Relaxed surfaces of Sr2La2O5 (Cmcm)

Miller indices refer to the conventional cell with roughly a = 3.7 Å, b = 11.8 Å, c = 14.7 Å. A slab's termination, or an adsorbate's site, needn't be the most stable one. Unless it was free, the lattice is the bulk crystal's, which may come from another functional.

A (130) slab (16 La, 40 O and 16 Sr atoms), relaxed in r2SCAN:
72
Lattice="7.9848 0 0 0 14.918 0 0 0 26.3582" pbc="T T F"
O 1.242 3.729 8.1
Sr 6.595 3.729 8.261
La 2.365 1.755 8.67
O 4.662 2.169 8.682
O 4.662 5.29 8.682
La 2.365 5.704 8.67
Sr 5.584 0.015 9.231
O 0.135 0.606 9.174
O 0.135 6.853 9.174
Sr 5.584 7.444 9.231
O 3.054 8.004 9.424
O 3.054 14.373 9.424
La 0.97 9.079 9.753
La 0.97 13.298 9.753
O 6.522 9.53 10.119
O 6.522 12.847 10.119
O 2 11.188 10.332
Sr 4.51 11.188 10.442
O 6.938 3.729 10.608
Sr 4.426 3.729 10.757
O 2.32 2.155 11
O 2.32 5.304 11
La 7.968 1.743 11.288
La 7.968 5.716 11.288
O 5.789 0.624 11.704
O 5.789 6.835 11.704
Sr 3.296 0.031 11.848
Sr 3.296 7.428 11.848
O 0.864 8.224 11.936
O 0.864 14.153 11.936
La 6.584 9.175 12.415
La 6.584 13.202 12.415
O 4.191 9.621 12.633
O 4.191 12.756 12.633
Sr 2.073 11.188 12.886
O 7.609 11.188 13.134
O 4.607 3.729 13.224
Sr 2.159 3.729 13.472
O 0.04 2.162 13.725
O 0.04 5.297 13.725
La 5.632 1.716 13.943
La 5.632 5.743 13.943
O 3.367 0.765 14.422
O 3.367 6.694 14.422
Sr 0.936 7.49 14.51
Sr 0.936 14.887 14.51
O 6.428 8.083 14.654
O 6.428 14.294 14.654
La 4.249 9.202 15.07
La 4.249 13.175 15.07
O 1.911 9.614 15.358
O 1.911 12.763 15.358
Sr 7.79 11.188 15.601
O 5.278 11.188 15.75
Sr 7.706 3.729 15.916
O 2.232 3.729 16.026
O 5.694 2.071 16.239
O 5.694 5.388 16.239
La 3.262 1.62 16.605
La 3.262 5.839 16.605
O 1.177 0.545 16.934
O 1.177 6.914 16.934
Sr 6.633 7.474 17.127
Sr 6.633 14.903 17.127
O 4.097 8.065 17.185
O 4.097 14.312 17.185
La 1.866 9.214 17.689
O 7.555 9.628 17.676
O 7.555 12.749 17.676
La 1.866 13.163 17.689
Sr 5.621 11.188 18.097
O 2.989 11.188 18.258
